Relaxed point defects in Cd4BeTe5 (I-4)

Each is one defect in a periodic cell, named by the atoms that it adds and removes. Nearby atoms may have rearranged, and its site needn't be the most stable one. Unless it was free, the lattice is the bulk crystal's, which may come from another functional.

One Te vacancy (Be5Cd20Te24, charge +2), relaxed in r2SCAN+rVV10:
49
Lattice="0 9.9844 0 -9.9844 0 0 -4.9922 4.9922 15.8873" pbc="T T T"
Be -9.979 9.987 0.031
Te -8.144 0.904 1.369
Te -1.832 9.081 1.366
Te -4.098 3.152 1.809
Te -5.892 6.83 1.805
Be -4.992 4.992 3.145
Cd -7.06 9.002 3.183
Cd -2.927 10.955 3.177
Cd -8.736 2.526 3.52
Cd -1.253 7.46 3.521
Te -6.811 4.17 4.581
Te -3.176 5.815 4.582
Te -4.992 9.981 4.788
Te -10.929 1.806 5.002
Te -9.046 8.184 5.004
Cd -6.01 2.088 6.384
Cd -2.071 3.98 6.438
Cd -7.919 6.002 6.432
Cd -3.972 7.895 6.388
Be -9.986 9.989 6.406
Te -11.804 9.089 7.765
Te -8.163 10.882 7.762
Te -9.985 4.994 7.976
Te -4.128 3.169 8.141
Te -5.859 6.814 8.137
Be -4.987 4.995 9.532
Cd -7.07 8.961 9.505
Cd -12.895 11.005 9.509
Cd -11.002 7.078 9.556
Cd -8.958 12.898 9.55
Te -6.812 4.128 10.92
Te -13.146 5.859 10.923
Te -4.989 9.984 11.085
Te -9.082 8.16 11.3
Te -10.873 11.809 11.296
Cd -3.979 7.914 12.627
Be -9.975 9.985 12.649
Cd -6.002 12.055 12.63
Cd -7.897 6.003 12.68
Cd -12.065 13.955 12.679
Te -11.784 9.053 14.047
Te -8.175 10.918 14.059
Te -9.981 4.99 14.282
Te -5.81 6.808 14.479
Te -14.152 13.166 14.479
Cd -7.462 8.72 15.546
Cd -12.505 11.244 15.533
Cd -10.969 7.07 15.873
Cd -9.001 12.902 15.88

One Te vacancy (Be5Cd20Te24, charge -2), relaxed in r2SCAN+rVV10:
49
Lattice="0 9.9844 0 -9.9844 0 0 -4.9922 4.9922 15.8873" pbc="T T T"
Cd -1.199 3.756 0.917
Cd -8.867 6.251 1.058
Te -8.099 0.82 1.329
Te -1.907 9.194 1.332
Te -4.008 3.275 1.674
Te -6.001 6.707 1.662
Cd -9.237 3.087 2.731
Cd -10.784 7.007 2.847
Cd -2.932 1.113 3.142
Be -5 5.003 3.114
Cd -7.039 8.895 3.12
Te -6.952 4.095 4.379
Te -3.056 5.902 4.405
Te -4.99 9.991 4.736
Te -10.795 1.835 4.905
Te -9.122 8.195 4.945
Cd -6.097 2.126 6.229
Cd -2.066 3.981 6.251
Cd -7.904 6.003 6.254
Cd -3.891 7.881 6.253
Be -9.975 10.008 6.358
Te -11.807 9.123 7.755
Te -8.152 10.889 7.764
Te -9.982 5.001 7.908
Te -4.136 3.176 8.031
Te -5.84 6.806 8.046
Be -4.984 4.985 9.49
Cd -11.008 7.065 9.542
Cd -7.05 8.94 9.512
Cd -12.915 11.043 9.529
Cd -8.968 12.928 9.556
Te -6.788 4.108 10.936
Te -13.145 5.816 10.927
Te -4.982 9.966 11.109
Te -9.099 8.157 11.31
Te -10.838 11.78 11.326
Cd -7.856 6.035 12.748
Cd -13.818 7.913 12.755
Be -9.967 9.949 12.834
Cd -6.112 12.001 12.778
Cd -12.114 13.872 12.776
Te -11.88 9.29 14.224
Te -9.983 4.976 14.264
Te -8.06 10.643 14.253
Te -5.829 6.909 14.494
Te -14.13 13.017 14.539
Be -4.992 4.983 15.775
Cd -10.976 7.157 15.803
Cd -8.995 12.788 15.81

One Te vacancy (Be5Cd20Te24, charge +1, atomic moments summing to 0.4 μB), relaxed in r2SCAN+rVV10:
49
Lattice="0 9.9844 0 -9.9844 0 0 -4.9922 4.9922 15.8873" pbc="T T T"
Cd -8.304 5.765 0.251
Te -8.125 0.884 1.341
Te -1.853 9.089 1.333
Te -5.973 6.754 1.716
Te -4.062 3.185 1.777
Be -4.973 5.039 3.122
Cd -7.006 8.955 3.125
Cd -2.901 1.001 3.155
Cd -8.768 2.699 3.319
Cd -1.146 7.365 3.372
Te -6.782 4.167 4.565
Te -3.139 5.849 4.555
Te -4.975 9.994 4.758
Te -10.865 1.845 4.939
Te -9.03 8.198 4.961
Cd -6.003 2.088 6.359
Cd -2.049 3.984 6.397
Cd -7.899 6.021 6.397
Cd -3.948 7.917 6.361
Be -9.963 10.011 6.363
Te -11.785 9.117 7.744
Te -8.147 10.882 7.754
Te -9.967 5.007 7.963
Te -4.109 3.176 8.121
Te -5.843 6.835 8.13
Be -4.974 5.004 9.523
Cd -7.076 8.966 9.533
Cd -12.903 11.007 9.521
Cd -11.009 7.084 9.553
Cd -8.953 12.901 9.552
Te -6.797 4.128 10.915
Te -13.131 5.834 10.935
Te -4.99 9.985 11.109
Te -9.109 8.171 11.32
Te -10.868 11.815 11.299
Cd -7.893 6.011 12.683
Cd -13.867 7.924 12.656
Be -10.005 10 12.704
Cd -5.957 12.094 12.688
Cd -12.082 13.912 12.747
Te -11.841 9.189 14.146
Te -8.154 10.914 14.065
Te -9.974 5 14.28
Te -5.792 6.807 14.452
Te -14.085 13.077 14.563
Cd -7.248 8.829 15.646
Cd -10.967 7.123 15.821
Cd -9.067 12.871 15.875
Be -14.965 14.948 15.865

One Te vacancy (Be5Cd20Te24, charge -3, atomic moments summing to 0.5 μB), relaxed in r2SCAN+rVV10:
49
Lattice="0 9.9844 0 -9.9844 0 0 -4.9922 4.9922 15.8873" pbc="T T T"
Cd -3.99 7.817 0
Cd -8.801 5.863 0.546
Cd -0.943 3.86 0.985
Te -8.087 0.836 1.362
Te -1.821 9.109 1.384
Te -3.905 3.325 1.645
Te -6.044 6.673 1.652
Cd -10.521 6.694 2.652
Cd -9.272 2.995 2.949
Cd -2.897 1.099 3.071
Be -4.976 4.998 3.112
Cd -7.077 8.85 3.113
Te -6.927 4.094 4.411
Te -3.05 5.929 4.385
Te -4.994 9.995 4.686
Te -9.167 8.173 4.929
Te -10.889 1.765 5.022
Cd -6.089 2.102 6.227
Cd -2.126 4.011 6.237
Cd -7.907 6.034 6.245
Cd -3.923 7.871 6.209
Be -9.991 9.951 6.404
Te -11.845 9.094 7.777
Te -8.153 10.871 7.778
Te -10 5.004 7.89
Te -4.165 3.187 8.062
Te -5.856 6.832 8.059
Be -5.015 5.011 9.502
Cd -11.017 7.059 9.547
Cd -12.933 11.041 9.527
Cd -8.976 12.938 9.533
Cd -7.069 8.936 9.554
Te -6.832 4.167 10.938
Te -13.18 5.871 10.933
Te -5.006 10.003 11.136
Te -9.141 8.183 11.334
Te -10.871 11.834 11.312
Cd -7.875 6.083 12.794
Cd -13.88 7.94 12.795
Be -9.984 10.028 12.817
Cd -6.134 12.074 12.789
Cd -12.1 13.957 12.773
Te -11.878 9.288 14.218
Te -8.102 10.709 14.222
Te -9.984 5.01 14.319
Te -5.864 6.947 14.542
Te -14.127 13.12 14.489
Be -5.001 5.02 15.804
Cd -10.947 7.203 15.882

One interstitial Te atom (Be5Cd20Te26, charge -2), loosely relaxed in r2SCAN+rVV10:
51
Lattice="0 9.9844 0 -9.9844 0 0 -4.9922 4.9922 15.8873" pbc="T T T"
Cd -2.077 4.042 0.083
Te -7.955 0.686 1.166
Te -1.81 9.146 1.434
Te -9.907 5.135 1.488
Te -4.102 3.161 1.805
Te -5.797 6.884 1.791
Cd -8.389 3.023 2.592
Be -4.918 5.048 3.185
Cd -10.99 7.073 3.228
Cd -2.674 1.156 3.343
Cd -7.059 8.996 3.282
Te -10.329 2.307 4.338
Te -6.743 4.228 4.546
Te -3.149 5.886 4.618
Te -4.942 10.05 4.76
Te -9.205 8.331 4.963
Be -10.034 10.57 6.07
Cd -8.095 6.088 6.295
Cd -5.888 2.222 6.424
Cd -3.995 7.936 6.46
Cd -2.36 4.025 6.613
Te -2.19 11.25 6.847
Te -8.118 10.87 7.613
Te -9.941 4.746 7.934
Te -11.707 8.154 8.029
Te -6.081 6.911 8.106
Te -4.437 3.348 8.512
Cd -12.735 10.383 9.425
Cd -7.257 8.999 9.503
Cd -8.978 12.677 9.531
Be -5.35 5.159 9.62
Cd -10.975 6.381 9.949
Te -7.093 4.218 11.041
Te -5.066 10.016 11.026
Te -13.432 5.823 11.155
Te -10.971 11.705 11.275
Te -9.191 8.137 11.365
Cd -6.069 12.117 12.591
Cd -4.047 8.046 12.746
Be -10.028 9.999 12.731
Cd -12.165 13.844 12.679
Cd -7.912 6.156 12.867
Te -11.825 9.14 14.146
Te -8.156 10.85 14.086
Te -10.011 4.906 14.216
Te -14.201 13.12 14.456
Te -5.856 6.883 14.593
Cd -10.843 7.065 15.776
Cd -12.794 11.144 15.87
Cd -8.886 12.916 15.88
Be -14.974 14.961 15.885

One interstitial Te atom (Be5Cd20Te26, charge -1, atomic moments summing to 0.6 μB), relaxed in r2SCAN+rVV10:
51
Lattice="0 9.9844 0 -9.9844 0 0 -4.9922 4.9922 15.8873" pbc="T T T"
Cd -2.071 3.983 0.021
Cd -3.97 7.974 0.037
Te -8.006 0.785 1.238
Te -1.801 9.146 1.395
Te -9.965 5.143 1.488
Te -4.099 3.162 1.785
Te -5.845 6.863 1.801
Cd -8.499 3.106 2.687
Cd -2.719 1.11 3.228
Be -4.895 5.044 3.154
Cd -1.01 7.131 3.21
Cd -7.019 9.027 3.238
Te -10.398 2.18 4.431
Te -6.702 4.187 4.541
Te -3.086 5.797 4.588
Te -4.875 9.993 4.742
Te -9.132 8.274 4.961
Be -9.786 10.402 6.047
Cd -5.862 2.135 6.332
Cd -2.147 3.686 6.331
Cd -8.092 5.977 6.26
Cd -4.209 7.697 6.303
Te -11.903 10.784 7.004
Te -8.028 10.928 7.656
Te -10.085 4.882 7.864
Te -6.179 6.748 8.144
Te -4.276 3.351 8.281
Te -2.744 8.35 8.577
Cd -8.98 12.854 9.443
Cd -7.08 9.019 9.488
Be -5.186 5.08 9.629
Cd -13.02 11.135 9.67
Cd -10.857 6.745 9.752
Te -6.965 4.147 10.995
Te -13.25 5.758 11.07
Te -5.141 10.068 11.243
Te -9.083 8.208 11.334
Te -10.843 11.81 11.309
Cd -3.991 7.939 12.67
Be -10.02 10.004 12.725
Cd -7.886 6.096 12.755
Cd -6.168 12.128 12.79
Cd -12.098 13.876 12.763
Te -11.842 9.144 14.096
Te -9.969 4.987 14.246
Te -8.249 10.864 14.188
Te -5.842 6.856 14.519
Te -14.167 13.154 14.489
Cd -10.9 7.111 15.792
Be -14.956 5.008 15.877
Cd -12.836 11.102 15.858

Cd in place of one Te atom (Be5Cd21Te24, charge -2), relaxed in r2SCAN+rVV10:
50
Lattice="0 9.9844 0 -9.9844 0 0 -4.9922 4.9922 15.8873" pbc="T T T"
Cd -5.97 2.212 0.01
Cd -4.109 7.792 0.097
Cd -9.125 5.943 0.399
Te -1.928 9.225 1.337
Te -8.14 0.827 1.366
Te -3.893 3.326 1.599
Te -6.132 6.613 1.676
Cd -10.658 4.798 2.61
Cd -10.03 7.494 2.626
Cd -2.886 1.191 3.124
Be -4.947 4.968 3.1
Cd -7.005 8.852 3.139
Cd -9.056 2.767 3.201
Te -3.02 5.88 4.358
Te -6.769 4.003 4.506
Te -4.932 9.978 4.695
Te -10.875 1.663 5.112
Te -8.986 8.233 5.153
Cd -2.101 3.974 6.226
Cd -3.861 7.845 6.198
Cd -6.008 2.012 6.335
Cd -7.834 5.916 6.28
Be -9.977 9.938 6.562
Te -11.847 9.037 7.843
Te -9.982 4.972 7.871
Te -8.121 10.863 7.867
Te -4.102 3.167 8.094
Te -5.796 6.816 8.056
Be -4.981 4.996 9.491
Cd -12.957 11.002 9.549
Cd -9.009 12.922 9.548
Cd -10.994 6.987 9.552
Cd -7.044 8.882 9.574
Te -6.84 4.154 10.877
Te -13.148 5.818 10.936
Te -5.018 9.981 11.174
Te -9.146 8.147 11.335
Te -10.899 11.799 11.308
Cd -7.971 5.977 12.733
Cd -13.815 7.909 12.739
Cd -6.13 12.109 12.717
Be -10.079 9.963 12.774
Cd -12.074 13.925 12.767
Te -8.218 10.842 14.111
Te -11.917 9.28 14.25
Te -10.02 4.981 14.37
Te -5.858 6.807 14.361
Te -14.171 13.168 14.456
Cd -6.326 9.251 15.727
Be -5.056 5.031 15.806

Cd in place of one Te atom (Be5Cd21Te24, charge -4), relaxed in r2SCAN+rVV10:
50
Lattice="0 9.9844 0 -9.9844 0 0 -4.9922 4.9922 15.8873" pbc="T T T"
Cd -6.07 2.171 0.133
Cd -4.032 7.864 0.125
Cd -8.687 5.162 0.599
Te -8.153 0.657 1.397
Te -1.886 9.216 1.368
Te -4.002 3.285 1.681
Te -5.939 6.627 1.74
Cd -9.815 7.282 2.197
Cd -1.07 4.809 2.562
Cd -8.828 3.186 2.654
Cd -2.824 1.198 3.154
Be -4.906 4.981 3.24
Cd -7.071 8.734 3.21
Te -3.054 5.927 4.547
Te -6.769 4.087 4.59
Te -4.963 10.001 4.687
Te -10.695 1.806 4.954
Te -9.167 8.178 5.076
Cd -2.072 3.914 6.236
Cd -6.018 2.043 6.32
Cd -7.893 6.014 6.296
Cd -3.978 7.89 6.279
Be -9.982 10.005 6.446
Te -11.854 9.126 7.789
Te -8.142 10.872 7.84
Te -9.998 4.982 7.919
Te -4.119 3.178 8.117
Te -5.869 6.837 8.134
Be -5.002 5.004 9.523
Cd -11.044 7.051 9.511
Cd -12.976 11.011 9.549
Cd -7.099 8.913 9.597
Cd -8.994 12.922 9.558
Te -6.833 4.146 10.92
Te -13.16 5.835 10.936
Te -5.03 9.979 11.175
Te -9.164 8.125 11.329
Te -10.938 11.842 11.29
Be -10.074 9.984 12.677
Cd -7.947 5.983 12.802
Cd -13.881 7.892 12.769
Cd -6.057 12.12 12.774
Cd -12.163 13.933 12.843
Te -8.286 10.933 14.023
Te -11.836 9.19 14.148
Te -10.048 5.005 14.372
Te -5.876 6.842 14.452
Te -14.12 13.006 14.571
Cd -6.355 9.528 15.699
Be -5.039 14.942 15.786

Cd in place of one Te atom (Be5Cd21Te24, charge -1, atomic moments summing to 0.5 μB), loosely relaxed in r2SCAN+rVV10:
50
Lattice="0 9.9844 0 -9.9844 0 0 -4.9922 4.9922 15.8873" pbc="T T T"
Cd -4.115 7.857 0.057
Cd -8.764 6.087 0.571
Te -1.943 9.245 1.299
Te -8.162 0.778 1.379
Te -4.048 3.194 1.631
Te -6.026 6.671 1.721
Cd -10.635 4.736 2.41
Cd -10.158 7.515 2.617
Be -4.912 4.955 3.11
Cd -2.871 1.145 3.17
Cd -9.005 2.759 3.186
Cd -6.977 8.883 3.184
Te -2.899 5.859 4.265
Te -6.751 4.013 4.504
Te -4.918 9.968 4.74
Te -10.855 1.697 5.087
Te -9.001 8.173 5.091
Cd -2.091 3.994 6.244
Cd -3.804 7.808 6.175
Cd -7.828 5.884 6.308
Cd -6.01 2.019 6.354
Be -9.982 9.92 6.503
Te -11.825 9.032 7.828
Te -8.133 10.836 7.838
Te -9.976 4.965 7.898
Te -5.776 6.819 8.033
Te -4.095 3.181 8.094
Be -4.983 5.007 9.493
Cd -12.934 11.006 9.53
Cd -10.974 6.994 9.578
Cd -7.058 8.871 9.563
Cd -8.995 12.894 9.551
Te -6.845 4.177 10.89
Te -13.15 5.833 10.943
Te -5.017 9.984 11.135
Te -10.899 11.797 11.324
Te -9.159 8.18 11.381
Cd -7.947 6.018 12.746
Cd -13.819 7.933 12.701
Cd -6.096 12.105 12.675
Be -10.109 9.995 12.831
Cd -12.09 13.917 12.753
Te -8.202 10.891 14.118
Te -10.034 5.013 14.326
Te -12.001 9.32 14.318
Te -5.831 6.868 14.39
Te -14.173 13.138 14.458
Be -5.054 5.028 15.794
Cd -6.742 9.111 15.827
Cd -11.081 7.155 15.86

Cd in place of one Te atom (Be5Cd21Te24, charge -3, atomic moments summing to 0.5 μB), relaxed in r2SCAN+rVV10:
50
Lattice="0 9.9844 0 -9.9844 0 0 -4.9922 4.9922 15.8873" pbc="T T T"
Cd -5.999 2.17 0.061
Cd -4.032 7.81 0.122
Cd -8.904 5.565 0.44
Te -8.156 0.791 1.385
Te -1.893 9.232 1.359
Te -3.945 3.309 1.637
Te -6.032 6.636 1.702
Cd -9.877 7.414 2.416
Cd -0.95 4.868 2.55
Cd -9.047 3.021 2.949
Cd -2.855 1.198 3.144
Be -4.938 4.985 3.163
Cd -7.024 8.834 3.163
Te -6.784 4.042 4.519
Te -3.056 5.896 4.463
Te -4.939 9.997 4.699
Te -10.784 1.737 5.037
Te -9.062 8.218 5.108
Cd -2.102 3.936 6.244
Cd -6.025 2.041 6.317
Cd -7.857 5.966 6.27
Cd -3.923 7.865 6.25
Be -9.981 9.976 6.505
Te -11.849 9.084 7.818
Te -9.986 4.978 7.883
Te -8.13 10.87 7.851
Te -4.122 3.164 8.114
Te -5.841 6.821 8.101
Be -4.992 4.997 9.513
Cd -11.01 7.016 9.524
Cd -7.075 8.895 9.587
Cd -12.96 11.003 9.565
Cd -8.999 12.927 9.551
Te -6.83 4.137 10.911
Te -13.145 5.822 10.932
Te -5.024 9.975 11.181
Te -9.158 8.137 11.337
Te -10.906 11.823 11.311
Cd -13.832 7.898 12.746
Be -10.066 9.975 12.742
Cd -7.974 5.973 12.752
Cd -6.079 12.11 12.765
Cd -12.125 13.925 12.811
Te -8.229 10.861 14.083
Te -11.874 9.23 14.214
Te -10.024 4.969 14.375
Te -5.856 6.789 14.375
Te -14.13 13.068 14.537
Cd -6.36 9.291 15.714
Be -5.036 4.989 15.8

Be in place of one Te atom (Be6Cd20Te24, charge +2), relaxed in r2SCAN+rVV10:
50
Lattice="0 9.9844 0 -9.9844 0 0 -4.9922 4.9922 15.8873" pbc="T T T"
Cd -2.052 3.937 0.021
Cd -7.869 5.962 0.01
Cd -4.085 7.791 0.018
Te -8.188 0.822 1.448
Te -1.823 9.148 1.456
Te -9.989 5.04 1.611
Te -4.088 3.195 1.824
Te -5.918 6.831 1.88
Be -9.945 9.832 3.033
Cd -8.854 3.034 3.137
Be -4.848 5.079 3.19
Cd -3.294 10.877 3.204
Cd -10.296 7.292 3.298
Cd -7.686 8.537 3.377
Te -2.867 6.012 4.404
Te -6.664 4.094 4.577
Te -10.785 1.498 4.712
Te -5.374 9.768 4.708
Cd -3.973 7.865 6.213
Cd -5.979 11.95 6.334
Cd -2.24 4.218 6.394
Cd -7.643 5.555 6.679
Be -10.178 10.33 6.712
Te -11.854 9.038 7.751
Te -8.145 10.826 7.798
Te -9.998 4.92 7.933
Te -4.1 3.087 8.116
Te -5.74 6.837 8.184
Be -4.937 4.943 9.556
Cd -10.982 7.036 9.575
Cd -7.073 8.912 9.61
Cd -12.871 10.959 9.598
Cd -8.948 12.857 9.638
Te -6.78 4.095 10.948
Te -13.103 5.792 10.957
Te -4.994 9.981 11.144
Te -9.11 8.12 11.349
Te -10.859 11.783 11.375
Cd -7.894 5.975 12.725
Cd -13.94 7.869 12.665
Be -9.969 9.953 12.752
Cd -5.99 12.058 12.763
Cd -12.063 13.918 12.797
Te -11.82 9.07 14.108
Te -8.138 10.827 14.146
Te -9.951 4.957 14.37
Te -5.858 6.84 14.46
Te -14.104 13.141 14.561
Be -5.026 5.047 15.854
Cd -10.881 7.113 15.863

Be in place of one Te atom (Be6Cd20Te24, charge +4), loosely relaxed in r2SCAN+rVV10:
50
Lattice="0 9.9844 0 -9.9844 0 0 -4.9922 4.9922 15.8873" pbc="T T T"
Te -1.751 9.004 1.234
Te -8.096 0.905 1.355
Te -5.867 6.847 1.741
Te -3.982 3.176 1.773
Cd -2.962 10.71 3.035
Be -5.025 5.026 3.069
Cd -7.001 8.999 3.128
Cd -8.707 2.66 3.357
Cd -1.168 7.452 3.412
Be -2.52 3.61 3.672
Te -6.781 4.192 4.528
Te -3.129 5.791 4.523
Te -11.027 2.055 4.78
Te -4.958 9.952 4.769
Te -9.019 8.224 4.925
Cd -5.976 2.113 6.302
Cd -7.876 6.042 6.352
Be -9.864 9.856 6.484
Cd -3.977 8.038 6.556
Cd -12.047 4.062 6.688
Te -8.127 10.951 7.686
Te -11.736 9.142 7.756
Te -9.88 5.051 7.971
Te -4.167 3.139 8.149
Te -5.853 6.8 8.108
Cd -7.034 9.005 9.439
Be -4.96 5.004 9.526
Cd -12.844 11.035 9.538
Cd -10.954 7.095 9.571
Cd -8.906 12.925 9.554
Te -6.767 4.147 10.906
Te -13.107 5.876 10.871
Te -4.96 9.991 11.035
Te -9.017 8.199 11.243
Te -10.812 11.83 11.272
Cd -11.995 4.006 12.622
Cd -7.81 6.068 12.618
Cd -13.896 7.943 12.568
Be -9.901 10.001 12.602
Cd -5.933 12.071 12.588
Te -11.716 9.088 14
Te -8.111 10.93 14.005
Te -9.873 4.992 14.206
Te -5.719 6.811 14.432
Te -14.076 13.197 14.409
Cd -7.316 8.765 15.444
Cd -12.494 11.254 15.477
Cd -11.055 6.989 15.665
Be -14.883 5.005 15.845
Cd -8.991 12.876 15.797

Be in place of one Te atom (Be6Cd20Te24, charge -2), relaxed in r2SCAN+rVV10:
50
Lattice="0 9.9844 0 -9.9844 0 0 -4.9922 4.9922 15.8873" pbc="T T T"
Cd -1.317 4.062 0.009
Cd -6.019 2.191 0.09
Cd -4.017 7.803 0.11
Cd -8.838 6.015 0.209
Te -8.209 0.931 1.442
Te -1.796 9.053 1.433
Te -3.897 3.29 1.629
Te -6.111 6.66 1.653
Be -10.131 4.915 1.892
Cd -10.358 6.954 2.984
Cd -2.904 1.079 3.081
Cd -9.471 3.056 3.089
Be -4.975 4.976 3.113
Cd -7.05 8.914 3.075
Te -6.863 4.026 4.431
Te -3.046 5.921 4.379
Te -4.974 9.969 4.688
Te -10.944 1.708 5.082
Te -8.987 8.233 5.076
Cd -6.038 2.072 6.25
Cd -2.144 4.005 6.238
Cd -3.917 7.843 6.212
Cd -7.822 5.938 6.256
Be -9.984 9.956 6.476
Te -11.846 9.057 7.799
Te -8.12 10.862 7.806
Te -9.98 4.977 7.857
Te -4.139 3.159 8.094
Te -5.825 6.813 8.088
Be -4.989 4.984 9.509
Cd -10.985 7.013 9.516
Cd -12.928 11.007 9.539
Cd -8.996 12.913 9.51
Cd -7.056 8.913 9.559
Te -6.848 4.137 10.899
Te -13.123 5.815 10.922
Te -4.997 9.969 11.159
Te -9.146 8.152 11.334
Te -10.855 11.787 11.319
Cd -7.984 5.981 12.734
Cd -13.827 7.881 12.732
Cd -6.134 12.071 12.718
Be -10.023 9.964 12.808
Cd -12 13.938 12.752
Te -11.906 9.247 14.244
Te -8.137 10.771 14.19
Te -9.998 4.991 14.414
Te -5.85 6.745 14.37
Te -14.147 13.212 14.395
Be -5.006 5.001 15.873

Be in place of one Te atom (Be6Cd20Te24, charge -4), relaxed in r2SCAN+rVV10:
50
Lattice="0 9.9844 0 -9.9844 0 0 -4.9922 4.9922 15.8873" pbc="T T T"
Cd -6.096 2.099 0.067
Cd -3.93 7.874 0.078
Cd -1.757 4.343 0.209
Cd -8.329 5.579 0.385
Te -8.197 0.799 1.414
Te -1.81 9.165 1.414
Te -4.135 3.221 1.715
Be -10.107 4.917 1.66
Te -5.869 6.729 1.737
Cd -9.176 3.226 2.846
Cd -10.592 6.819 2.795
Cd -2.865 1.145 3.115
Cd -7.09 8.847 3.119
Be -4.952 4.993 3.224
Te -3.053 5.9 4.499
Te -6.817 4.084 4.551
Te -4.974 9.976 4.708
Te -10.785 1.776 4.969
Te -9.129 8.201 5.004
Cd -2.071 3.935 6.228
Cd -3.977 7.833 6.248
Cd -5.995 2.078 6.284
Cd -7.892 6.02 6.257
Be -9.984 9.983 6.41
Te -11.852 9.088 7.763
Te -8.128 10.872 7.789
Te -9.987 4.99 7.904
Te -4.103 3.175 8.114
Te -5.871 6.815 8.124
Be -4.999 4.987 9.525
Cd -11.037 7.045 9.512
Cd -12.944 10.993 9.525
Cd -8.976 12.916 9.524
Cd -7.075 8.932 9.552
Te -6.818 4.104 10.927
Te -13.166 5.85 10.938
Te -5.006 9.972 11.15
Te -9.125 8.121 11.29
Te -10.907 11.832 11.275
Be -10.025 9.977 12.663
Cd -7.895 5.99 12.771
Cd -13.937 7.885 12.796
Cd -6.039 12.069 12.801
Cd -12.138 13.934 12.806
Te -11.796 9.138 14.094
Te -8.24 10.852 14.053
Te -10.007 4.977 14.327
Te -5.907 6.853 14.498
Te -14.092 13.047 14.557
Be -5.008 4.975 15.822

Be in place of one Te atom (Be6Cd20Te24, charge +1, atomic moments summing to 0.5 μB), relaxed in r2SCAN+rVV10:
50
Lattice="0 9.9844 0 -9.9844 0 0 -4.9922 4.9922 15.8873" pbc="T T T"
Cd -4.017 7.803 0.04
Cd -1.997 3.978 0.09
Cd -7.896 5.968 0.064
Te -8.139 0.827 1.37
Te -1.698 8.977 1.547
Te -9.992 5.136 1.729
Te -4.054 3.164 1.84
Te -5.862 6.796 1.874
Be -9.817 9.739 3.001
Cd -8.753 3.045 3.064
Be -4.845 5.023 3.242
Cd -3.146 10.835 3.152
Cd -7.463 8.661 3.371
Cd -9.839 7.126 3.888
Te -2.869 5.996 4.44
Te -6.677 4.126 4.625
Te -10.655 11.405 4.646
Te -5.248 9.844 4.739
Cd -8.151 6.153 6.039
Cd -4.054 7.793 6.262
Cd -6.051 2.011 6.351
Cd -2.322 4.343 6.557
Be -10.186 10.288 6.694
Te -11.891 9.029 7.749
Te -8.169 10.792 7.816
Te -9.951 4.921 7.9
Te -6.008 6.711 7.988
Te -4.167 3.064 8.167
Be -5.074 4.954 9.492
Cd -10.994 6.99 9.537
Cd -7.067 8.802 9.547
Cd -12.898 10.929 9.612
Cd -8.973 12.868 9.605
Te -13.198 5.835 10.891
Te -6.835 4.103 10.974
Te -5.04 9.936 11.133
Te -9.144 8.125 11.334
Te -10.876 11.791 11.366
Cd -7.917 6.009 12.749
Cd -13.962 7.859 12.7
Cd -5.998 12.046 12.742
Cd -12.099 13.96 12.733
Be -9.982 9.959 12.756
Te -11.835 9.087 14.124
Te -8.128 10.811 14.154
Te -9.965 4.932 14.362
Te -5.876 6.828 14.514
Te -14.095 13.127 14.531
Be -5.041 4.994 15.879
Cd -10.849 7.123 15.856

Be in place of one Te atom (Be6Cd20Te24, charge +3, atomic moments summing to 0.4 μB), relaxed in r2SCAN+rVV10:
50
Lattice="0 9.9844 0 -9.9844 0 0 -4.9922 4.9922 15.8873" pbc="T T T"
Te -1.739 9.061 1.211
Te -8.056 0.909 1.297
Te -3.979 3.156 1.794
Te -5.829 6.827 1.756
Be -4.969 5.001 3.122
Cd -7.008 8.998 3.099
Cd -2.933 10.729 3.08
Cd -8.638 2.565 3.403
Cd -1.168 7.528 3.417
Be -2.933 3.391 4.092
Te -6.769 4.208 4.538
Te -3.081 5.849 4.506
Te -10.94 1.97 4.817
Te -4.958 9.915 4.76
Te -9.007 8.271 4.935
Cd -5.905 2.123 6.271
Cd -7.914 6.055 6.343
Be -9.939 10.019 6.373
Cd -3.943 7.94 6.474
Cd -2.146 3.993 6.618
Te -11.74 9.141 7.719
Te -8.115 10.963 7.651
Te -9.946 5.021 7.924
Te -5.864 6.809 8.099
Te -4.183 3.135 8.22
Cd -7.046 9.023 9.411
Be -4.979 5.031 9.54
Cd -10.946 7.102 9.522
Cd -12.831 11 9.524
Cd -8.896 12.93 9.503
Te -6.791 4.17 10.906
Te -13.098 5.892 10.866
Te -4.962 9.983 11.026
Te -9.021 8.199 11.23
Te -10.803 11.841 11.246
Cd -11.998 4.008 12.61
Cd -7.819 6.082 12.638
Cd -13.869 7.958 12.571
Be -9.896 10.016 12.587
Cd -5.932 12.08 12.563
Te -11.689 9.086 14.002
Te -8.099 10.935 13.991
Te -9.889 4.999 14.208
Te -5.71 6.84 14.412
Te -14.07 13.185 14.398
Cd -7.37 8.742 15.463
Cd -12.457 11.26 15.492
Cd -10.934 7.044 15.742
Be -14.867 5.029 15.811
Cd -8.969 12.884 15.804
